Crystal record: Y3PtIn5 (P-62m)

The starting structure is a guess, made by putting other elements into another crystal's structure, and relaxing or resizing it with learned potentials.

How was it computed?
Structure relaxed by r2SCAN in our DFT code. Relaxed separately: PBEsol (our DFT code) and the machine-learned potential PET-OMat-S.

Computing times, on virtual CPUs of a shared Intel Xeon server
Method | k-points | One run
r2SCAN (our DFT code) | 5×5×7 | 73 s on 1 CPU
r2SCAN (VASP) | 5×5×7 | not given
PBEsol (our DFT code) | 5×5×7 | 43 s on 1 CPU
r2SCAN+SOC (our DFT code) | 5×5×7 | 82 s on 2 CPUs
HSE06 (our DFT code) | 5×5×7 | 73 s on 6 CPUs
HSEsol (our DFT code) | 5×5×7 | 85 s on 6 CPUs
PET-OMat-S | n/a | under 1 s on 1 CPU
One run is the wall time to compute the 9-atom cell from scratch, at fixed geometry with those k-points, plus any analysis of its bands, orbitals and charges, which differs between methods.

The density of states is a broadened average over interpolated bands, and can be 20% or more from the value at the Fermi level itself.

Where are the atoms?
The crystal is hexagonal (P-62m). Its primitive cell in extended XYZ format, in Å:
9
Lattice="7.4772 0 0 -3.7386 6.4754 0 0 0 4.468" pbc="T T T"
Y -2.255 3.906 0
Y 4.51 0 0
Y 1.484 2.57 0
In 3.739 2.158 2.234
In 0 4.317 2.234
In -0.9 1.558 2.234
In 1.8 0 2.234
In 2.839 4.917 2.234
Pt 0 0 0

What is known of its stability?
At 0 K, PBEsol finds no imaginary vibration at the zone centre.

What does the calculation predict?
Property | Method and value
Formation energy (eV/atom) | r2SCAN gives −0.799, PBEsol gives −0.705, PET-OMat-S gives −0.653
Volume per atom (Å³) | r2SCAN gives 24.04, PBEsol gives 23.31, PET-OMat-S gives 24.45
Bulk modulus (GPa) | PBEsol gives 81, PET-OMat-S gives 68
Density of states at E_F (states/eV per atom) | r2SCAN gives 0.27, PBEsol gives 0.29
Shear modulus (GPa) | PBEsol gives 50, PET-OMat-S gives 39
Debye temperature from elasticity (K) | PBEsol gives 285, PET-OMat-S gives 255
Highest phonon at Γ (cm⁻¹) | PBEsol gives 171, PET-OMat-S gives 163

It has no band gap in r2SCAN, and the states at the Fermi level are mainly Y d and In p. It has none in HSE06 or HSEsol either.